Relaxed structures: amorphous As40Se45Te10S5

A learned potential made each cell by melting and quenching, and DFT then relaxed it at 0 K.

A cell of the glass, with its volume free (40 As, 5 S, 45 Se and 10 Te atoms), relaxed in r2SCAN+rVV10:
100
Lattice="14.2631 0 0 0 14.2631 0 0 0 14.2631" pbc="T T T"
As 8.297 10.45 0.325
Se 6.151 11.619 0.382
Se 4.435 5.829 0.577
As 3.746 9.574 0.62
As 7.924 2.899 0.697
Se 10.302 2.344 0.861
Se 13.251 0.316 0.959
Se 11.432 8.401 1.438
Se 0.452 11.277 1.487
Se 2.085 8.006 1.575
Se 10.345 6.461 2.11
As 5.093 4.203 2.217
As 2.913 13.752 2.244
Se 8.428 13.94 2.23
Te 2.156 2.117 2.267
Se 5.146 0.343 2.426
As 12.993 3.766 2.458
Se 7.495 4.411 2.553
Se 11.449 11.784 2.588
As 6.45 12.577 2.624
Se 8.187 9.81 2.673
Se 3.851 10.66 2.772
As 13.968 1.474 2.971
As 1.59 9.802 3.077
As 10.531 9.661 3.269
Se 0.541 4.871 3.635
As 4.208 5.895 3.935
As 9.697 12.782 3.93
Se 6.025 7.458 3.951
Se 11.379 3.804 4.268
Te 13.606 7.074 4.29
As 11.11 6.15 4.422
Se 10.809 0.53 4.648
Se 2.681 8.102 5.499
Te 14.058 10.585 5.609
Se 3.046 11.974 5.688
Te 4.942 4.236 5.857
Se 6.999 12.065 5.906
Se 8.572 8.527 6.084
Te 4.782 0.74 6.263
As 6.464 7.426 6.334
As 12.294 13.736 6.267
Se 13.947 2.741 6.419
As 1.662 4.057 6.562
As 2.093 10.025 6.808
Se 10.897 11.859 6.836
As 9.306 2.921 7.04
As 4.942 12.518 7.095
Te 0.935 6.814 7.369
Se 8.043 4.926 7.536
As 7.76 10.372 7.499
Se 5.655 9.265 7.793
S 11.967 8.717 7.925
As 12.81 10.796 7.94
S 11.741 0.686 8.125
As 6.056 2.019 8.182
S 11.001 3.754 8.287
As 10.162 5.851 8.365
Se 0.942 14.157 8.353
Se 8.263 1.18 8.493
As 4.35 4.768 8.492
As 13.675 1.755 8.621
Se 2.406 3.345 8.677
Te 3.212 7.041 9.067
Se 13.449 5.763 9.251
Se 6.601 12.123 9.724
Se 4.87 1.028 10.024
As 12.565 7.831 9.997
Se 2.712 12 10.1
Se 9.952 10.642 10.27
Se 0.303 9.162 10.443
As 1.88 14.229 10.562
Se 9.753 6.291 10.729
Te 5.979 6.496 10.899
As 8.334 4.357 11.131
As 6.858 8.884 11.447
As 11.902 11.544 11.429
As 4.771 12.046 11.365
As 8.971 13.985 11.435
As 8.175 11.656 11.528
S 10.062 2.805 11.596
Se 4.536 9.643 11.56
As 6.09 2.088 11.806
Se 14.064 13.923 11.832
Se 2.106 5.512 12.041
Te 13.442 3.283 12.593
As 4.301 4.655 12.729
As 14.223 8.989 12.837
Se 7.159 0.24 12.961
Se 13.107 6.805 13.113
S 12.212 10.039 13.105
Te 10.831 13.265 13.152
Se 4.314 2.227 13.432
As 10.846 3.926 13.352
Se 7.995 4.905 13.504
As 0.568 1.112 13.623
Se 7.481 8.339 13.731
As 0.555 5.243 13.858
As 1.929 11.142 13.895
Se 3.006 13.326 14.106

A cell of the glass, with its volume free (40 As, 5 S, 45 Se and 10 Te atoms), relaxed in r2SCAN+rVV10:
100
Lattice="14.3038 0 0 0 14.3038 0 0 0 14.3038" pbc="T T T"
Se 11.872 9.12 0.367
As 5.267 11.998 0.405
Te 4.477 7.623 0.571
Se 2.91 11.547 0.64
As 6.838 3.921 0.707
As 13.505 2.246 0.835
As 13.865 10.138 1.227
Se 11.135 2.08 1.296
Se 2.27 1.002 1.544
Se 2.16 4.805 1.456
Se 5.426 2.139 1.577
Se 8.591 8.49 1.966
Se 5.722 10.315 2.146
Se 11.029 12.425 2.138
As 4.191 5.665 2.328
As 8.064 10.82 2.376
Te 11.717 6.155 2.519
As 0.398 8.18 2.534
As 10.923 8.647 2.547
Se 8.121 4.394 2.762
S 8.687 0.406 2.885
S 13.934 2.984 2.936
As 1.903 2.922 3.039
As 10.932 0.403 3.113
As 12.87 11.26 3.246
Se 0.427 12.751 3.214
Te 2.583 9.454 3.303
As 3.285 7.021 4.435
As 6.869 3.234 4.462
Se 6.649 6.965 4.717
Te 4.927 0.717 4.822
Se 7.662 11 4.789
As 0.143 8.892 4.915
As 12.176 5.881 5.115
As 8.104 14.267 5.095
As 13.847 13.709 5.247
Te 3.885 12.5 5.289
Se 1.457 0.813 5.412
Se 3.83 4.656 5.622
As 4.988 8.423 5.623
Se 1.233 6.849 5.675
Se 9.86 5.448 5.769
Se 12.21 8.152 5.814
Se 8.508 2.223 5.947
As 9.843 11.081 5.858
Se 10.342 13.493 5.864
Te 12.165 2.556 6.034
As 6.127 5.027 6.104
Te 0.481 2.973 6.508
As 0.322 12.117 7.038
Se 8.612 8.247 7.329
As 5.488 11.765 7.289
As 5.226 1.429 7.371
S 12.568 11.167 7.43
Se 4.588 7.845 7.893
As 2.844 9.646 7.866
As 9.532 6.115 8.034
Se 6.529 13.795 8.027
Se 9.113 11.53 8.161
Se 3.093 0.903 8.3
Se 11.292 2.092 8.393
Se 13.303 5.386 8.445
Se 14.011 13.933 8.506
As 11.803 12.866 8.714
As 11.711 7.19 8.833
Se 3.789 11.528 9.005
As 9.014 9.399 9.361
Se 1.361 8.96 9.607
Se 3.252 4.491 9.693
As 12.278 3.761 9.889
As 5.678 4.706 10.112
Se 6.744 9.375 10.159
As 3.261 2.157 10.366
Se 14.271 2.515 10.45
Se 8.771 4.205 10.766
Te 5.817 2.193 10.964
Se 12.323 11.619 10.965
Se 11.46 6.814 11.244
As 9.075 6.495 11.537
Se 8.445 12.361 11.458
S 1.493 11.968 11.565
Se 11.135 0.644 11.665
As 2.352 9.708 11.724
As 13.293 13.87 11.721
Te 0.807 4.199 12.22
Se 5.726 5.818 12.213
As 7.426 10.286 12.283
As 10.423 11.458 12.486
Te 3.19 6.786 12.564
S 5.299 10.83 12.737
Se 4.104 0.049 12.887
As 9.854 3.59 12.901
Se 0.814 8.427 12.97
As 1.999 13.186 13.375
As 10.687 13.63 13.705
Se 8.151 2.233 13.9
Se 13.17 4.316 13.872
Se 9.345 5.788 13.863
Se 13.037 13.311 14.055
As 3.668 2.117 14.216

A cell of the glass, with its volume free (40 As, 5 S, 45 Se and 10 Te atoms), relaxed in r2SCAN+rVV10:
100
Lattice="14.3876 0 0 0 14.3876 0 0 0 14.3876" pbc="T T T"
As 12.97 4.458 0.031
Se 0.697 9.74 0.192
Se 11.476 10.028 0.618
Te 12.538 0.692 0.832
Se 7.495 7.085 1.008
Se 4.095 12.178 0.952
As 4.667 0.117 1.129
Se 1.489 2.882 1.131
As 3.715 3.821 1.116
Se 7.006 13.96 1.104
Te 11.161 3.031 1.272
Se 4.033 8.667 1.531
Te 9.74 11.476 1.731
Se 13.633 5.989 1.914
As 7.904 1.62 2.021
As 6.477 5.191 2.085
As 9.719 6.371 2.089
Se 13.606 12.405 2.513
As 2.435 9.897 2.794
As 3.121 5.532 2.915
As 8.261 9.539 2.852
Se 8.481 4.709 3.376
Se 6.072 2.366 3.464
As 0.803 3.105 3.459
S 9.912 8.135 3.51
As 4.565 0.524 3.621
Se 9.341 0.575 3.675
S 5.176 6.038 3.747
Te 11.979 5.264 3.754
Te 13.174 0.002 4.036
As 1.318 0.721 3.982
As 13.824 10.624 4.133
Se 3.948 11.133 4.289
S 2.721 3.84 4.389
Se 2.021 8.39 4.71
As 6.106 13.312 4.751
As 13.033 7.359 5.131
Se 8.125 10.52 5.077
Se 11.619 10.889 5.128
As 6.249 9.065 5.481
As 7.825 0.581 5.566
S 0.664 11.784 5.583
As 2.418 10.378 6.051
Se 1.533 1.032 6.357
Te 7.787 7.05 6.369
Se 0.225 6.153 6.455
As 3.927 1.361 6.59
Se 9.043 13.188 6.714
Se 4.845 13.5 6.811
Se 11.38 7.326 6.905
Se 4.79 4.6 7.134
Se 10.033 3.626 7.344
As 11.639 10.922 7.525
As 12.413 3.735 7.616
Se 5.808 10.087 7.627
As 10.692 0.266 7.671
Se 12.547 13.138 8.035
As 6.241 6.228 8.243
As 12.926 6.086 8.284
Te 4.374 8.143 8.345
Te 13.831 9.653 8.266
Se 1.634 12.947 8.781
Se 3.865 1.524 9.007
Se 1.588 4.56 9.094
As 3.956 3.922 9.276
Te 8.842 4.543 9.474
As 0.685 2.368 9.572
S 7.84 1.121 9.677
Se 12.716 2.988 9.906
As 3.537 11.886 9.864
As 9.919 0.265 10.043
Se 10.379 6.382 10.004
Te 8.139 8.718 9.968
As 0.171 11.454 10.03
As 9.414 12.177 10.216
Se 2.1 10.098 10.679
As 6.209 10.244 10.975
Se 7.193 12.453 11.048
Se 12.237 8.984 11.523
Se 6.854 5.778 11.681
Se 3.937 13.326 11.796
As 7.759 1.133 11.948
Se 1.355 2.327 11.878
As 0.367 0.131 12.087
Se 0.43 6.556 12.136
Se 10.786 12.209 12.213
Se 5.79 2.498 12.389
Se 9.303 3.009 12.41
As 8.226 7.683 12.41
Se 12.489 0.792 12.624
As 10.396 9.923 12.819
Se 6.544 9.26 13.154
Se 11.338 5.807 13.283
As 7.329 4.111 13.358
As 13.037 7.652 13.351
As 2.59 12.113 13.422
Se 3.569 5.175 13.521
As 2.73 8.839 13.827
As 1.748 6.607 14.168
Se 1.217 13.944 14.248

A cell of the glass, with its volume free (40 As, 5 S, 45 Se and 10 Te atoms), relaxed in r2SCAN+rVV10:
100
Lattice="14.3867 0 0 0 14.3867 0 0 0 14.3867" pbc="T T T"
Se 0.169 12.394 0.111
As 13.607 10.195 0.161
As 13.354 4.449 0.418
Se 6.986 9.35 0.513
Se 11.098 13.751 0.581
As 8.589 6.23 0.667
S 5.166 2.587 0.828
As 10.424 3.179 0.894
As 8.787 14.202 0.971
As 6.024 4.643 1.262
Se 1.046 5.125 1.35
As 5.303 13.558 1.392
As 2.01 11.706 1.524
Se 12.593 2.779 1.999
S 10.024 5.088 2.038
Se 2.945 13.846 2.096
Se 8.866 1.92 2.222
As 3.494 2.738 2.413
Se 13.818 9.548 2.534
Se 9.934 10.652 2.54
Se 3.915 9.257 2.803
As 4.394 5.015 3.113
Se 6.233 12.109 3.085
As 9.12 8.518 3.289
As 0.642 11.371 3.565
As 0.39 4.759 3.707
Se 0.264 0.384 3.834
As 5.641 7.868 3.782
Se 12.741 6.071 3.994
As 7.098 14.102 4.164
As 4.783 2.012 4.452
S 7.338 9.206 4.516
As 11.354 10.943 4.501
Te 9.768 14.032 4.469
Se 1.68 6.584 4.594
S 5.726 4.045 4.701
As 14.011 7.912 4.905
Te 2.673 10.337 4.883
Te 10.803 8.478 5.35
As 2.013 0.127 5.521
As 13.007 0.321 5.607
Se 12.673 2.688 5.56
Se 2.755 2.41 5.75
Se 4.699 7.754 5.991
Se 9.834 12.016 6.032
As 10.377 2.954 6.21
Se 6.553 13.541 6.441
As 6.834 1.46 7.117
As 6.785 7.585 7.201
Se 0.388 0.321 7.317
Se 10.872 5.043 7.432
As 0.031 5.447 7.38
Se 13.818 7.833 7.365
Se 0.92 11.243 7.453
Se 2.412 5.403 7.822
Se 10.626 1.377 8.016
Se 7.363 9.874 7.962
As 2.285 9.334 8.204
As 4.766 1.24 8.498
As 2.561 12.7 8.504
Se 4.12 10.876 8.682
As 8.449 1.254 9.07
Se 5.636 7.044 9.22
Se 4.908 3.444 9.524
Te 11.838 11.898 9.516
Se 8.287 3.61 9.65
As 10.707 3.983 9.586
As 8.888 9.157 9.644
Se 13.957 4.889 9.659
As 1.945 4.208 9.863
Se 7.907 6.884 9.981
Se 5.669 14.187 10.245
As 13.956 8.215 10.31
Se 10.757 6.338 10.446
Se 1.647 9.388 10.521
Se 1.814 12.835 10.843
Te 13.013 13.962 10.905
As 2.249 0.84 11.058
Se 2.926 5.887 11.283
Te 12.252 9.909 11.405
S 8.167 10.303 11.51
Se 10.89 0.879 11.692
As 9.146 13.633 11.727
As 5.34 3.012 11.858
As 4.483 0.701 12.123
Se 4.892 9.153 12.061
Te 13.9 3.078 12.593
As 7.187 8.523 12.597
Te 14.065 7.118 12.724
As 10.815 5.732 12.778
As 3.484 4.327 13.029
Se 8.563 4.791 13.111
Se 8.006 0.761 13.226
Te 1.394 1.249 13.499
Te 10.078 11.886 13.538
Se 1.104 8.871 13.83
Se 5.09 12.253 13.796
Se 10.221 7.76 13.914
Se 4.94 6.02 13.975
As 4.693 9.912 14.34

A cell of the glass, with its volume free (40 As, 5 S, 45 Se and 10 Te atoms), relaxed in r2SCAN+rVV10:
100
Lattice="14.2822 0 0 0 14.2822 0 0 0 14.2822" pbc="T T T"
As 5.347 12.475 0.293
Se 1.755 2.555 0.363
As 1.691 10.617 0.509
Se 5.257 10.074 0.588
Se 5.189 1.685 0.665
As 0.723 4.728 0.803
Se 11.834 3.069 1.039
As 9.903 7.459 0.961
S 12.067 7.961 1.024
As 8.759 14.117 1.129
As 3.07 7.147 1.163
Se 14.059 11.716 1.498
Se 10.909 12.931 1.508
As 7.057 3.025 1.584
Se 1.467 8.751 2.017
As 6.698 9.874 2.512
Se 2.253 14.098 2.504
Te 10.771 4.76 2.646
As 2.57 2.188 2.674
Se 2.14 5.477 2.655
As 12.714 6.575 2.688
As 14.092 0.422 2.899
Se 5.792 4.384 3.117
Se 5.63 7.705 3.083
As 10.082 11.168 3.069
Se 9.282 7.741 3.383
Te 11.228 0.855 3.899
Se 0.485 2.547 3.884
Se 5.89 11.628 3.939
Se 12.057 10.202 4.107
S 4.805 1.104 4.438
As 11.389 7.902 4.415
Se 13.841 13.266 4.815
As 1.797 12.331 5.036
Te 9.417 12.829 4.98
S 7.752 2.149 5.061
As 5.685 3.114 5.148
Se 3.67 6.421 5.539
As 5.831 7.564 5.472
As 7.651 10.756 5.466
As 6.573 0.261 5.595
S 7.263 5.775 5.751
As 10.696 5.51 6.199
Se 11.005 1.652 6.352
Se 0.561 10.646 6.35
As 14.143 6.691 6.457
Se 4.248 10.285 6.612
Se 12.893 4.608 6.672
Se 2.769 13.766 6.77
S 7.286 11.731 7.444
As 12.571 0.312 7.628
Se 12.695 8.354 7.596
As 2.228 9.533 7.668
Se 5.837 0.953 7.835
Se 9.023 8.143 7.829
Se 11.47 12.44 7.769
As 3.665 6.526 7.924
Se 9.342 4.361 7.99
As 7.628 6.11 7.969
As 10.883 6.716 8.315
As 1.291 13.175 8.535
Se 4.417 4.33 8.585
As 1.229 6.42 8.574
As 5.264 11.308 8.552
As 8.096 0.942 8.656
Se 0.907 4.129 9.149
As 6.047 9.096 9.541
Se 11.641 1.289 9.727
Te 2.262 11.019 9.831
As 12.769 12.086 9.773
As 13.674 8.726 9.919
Te 2.354 0.692 10.174
As 13.029 4.637 10.22
Se 8.008 13.41 10.289
Se 7.637 2.577 10.353
Se 11.723 10.052 10.581
As 3.658 5.02 10.807
Se 4.315 8.5 11.14
Se 7.644 10.095 11.073
As 11.374 13.673 11.155
Se 13.426 6.791 11.323
Se 9.662 7.167 11.403
Se 5.434 6.466 11.67
Se 4.346 2.997 11.866
As 7.266 0.712 11.972
Te 9.844 4.706 12.067
Se 13.568 3.479 12.293
Se 4.558 12.223 12.346
Te 2.18 13.451 12.43
As 7.86 8.282 12.626
Se 0.323 9.959 12.884
Te 13.3 13.98 12.961
Te 9.394 1.434 13.397
Se 1.865 6.186 13.531
As 12.018 4.812 13.611
As 12.838 11.417 13.697
Se 7.655 12.695 13.776
As 4.38 3.829 14.137
Se 6.751 4.711 14.203
Te 9.354 9.794 14.196

A cell of the glass, with its volume free (40 As, 5 S, 45 Se and 10 Te atoms), relaxed in r2SCAN+rVV10:
100
Lattice="14.2965 0 0 0 14.2965 0 0 0 14.2965" pbc="T T T"
As 7.088 12.374 0.02
S 5.918 3.112 0.399
Se 2.102 1.611 0.673
As 7.156 6.77 0.937
Se 10.9 2.517 1.015
Se 12.304 8.845 1.049
As 4.159 8.776 1.216
As 0.405 9.097 1.323
Te 7.662 0.165 1.464
As 1.636 5.934 1.628
Se 6.569 9.036 1.554
Se 14.057 4.402 1.67
As 4.746 4.466 1.818
As 10.669 6.02 1.798
As 1.375 13.881 1.835
Te 3.874 13.085 2.344
Te 12.122 13.305 2.276
Se 9.605 3.954 2.372
Te 3.196 10.508 3.018
Se 0.737 7.573 3.188
Se 3.915 2.749 3.316
Te 12.005 1.553 3.388
As 6.396 5.087 3.622
Se 10.11 10.568 3.611
Te 9.307 7.209 3.686
As 8.36 13.35 3.726
Se 6.549 11.767 3.767
Se 4.941 6.974 4.162
As 11.419 8.67 4.299
As 11.557 12.276 4.602
As 0.59 2.199 4.835
Se 7.408 1.003 4.851
Se 13.58 10.954 4.865
As 5.139 3.616 5.239
As 7.332 9.928 5.229
Se 14.088 4.477 5.445
As 3.57 5.545 5.575
Se 13.253 0.833 5.821
S 10.741 4.91 5.82
As 9.408 1.836 5.944
S 2.422 1.921 6.276
Se 7.64 6.555 6.359
Se 5.188 9.64 6.409
As 4.944 13.432 6.417
Se 0.648 8.536 6.712
Se 11.06 8.811 6.669
Se 8.15 11.249 7.046
Se 2.768 12.591 7.04
As 12.43 3.987 7.085
As 13.095 10.069 7.101
Se 8.013 3.101 7.438
Se 9.715 14.18 7.367
As 9.283 5.166 7.535
As 1.723 0.367 7.695
Se 4.042 6.262 7.815
As 5.846 11.531 7.799
As 0.648 6.607 8.148
As 6.246 7.195 8.266
Se 5.477 0.537 8.371
Se 12.712 5.911 8.604
S 13.318 13.319 8.766
As 10.62 1.123 9.27
As 3.404 0.713 9.556
Se 3.598 3.137 9.636
As 11.333 13.083 9.84
Se 7.067 5.523 9.893
Te 13.959 2.428 9.985
Se 8.887 7.021 10.181
Se 8.454 1.01 10.353
Se 2.823 8.464 10.388
S 13.688 9.371 10.351
Se 10.316 9.78 10.436
As 1.585 4.118 10.489
As 0.644 7.444 10.51
Se 6.682 10.021 10.625
As 0.111 14.061 10.628
As 7.688 12.288 10.854
Se 2.637 11.904 11.121
As 10.744 4.226 11.278
As 8.444 8.864 11.743
As 12.041 8.811 11.812
Se 11.389 1.972 12.007
Se 12.499 13.347 11.976
As 2.274 9.816 12.312
Te 5.994 13.76 12.344
Se 2.623 0.981 12.729
As 9.116 1.273 12.653
As 6.083 4.214 12.712
Te 12.446 5.511 12.794
Se 1.871 4.271 12.925
Se 9.036 11.978 12.859
Te 8.791 3.912 13.139
Se 5.848 6.564 13.192
As 3.048 12.942 13.282
Se 4.431 9.915 13.42
Se 12.28 10.44 13.613
As 13.966 3.503 13.732
Se 1.188 7.391 14.031
Se 9.361 7.053 14.27
Se 0.803 12.535 14.266
